Relaxed structures from a DFT study of Zr2Zn (I4/mmm)

They can include metastable forms and reference structures, such as a clean host or a free molecule. Learned potentials proposed many of the starting structures, and made any amorphous part.

A crystal (1 Zn and 2 Zr atoms), relaxed in rev-vdW-DF2:
3
Lattice="0 -3.2806 0 -3.2806 0 0 1.6403 -1.6403 -5.6122" pbc="T T T"
Zr 0 -3.281 -3.856
Zr -1.64 -1.64 -1.756
Zn 0 0 0
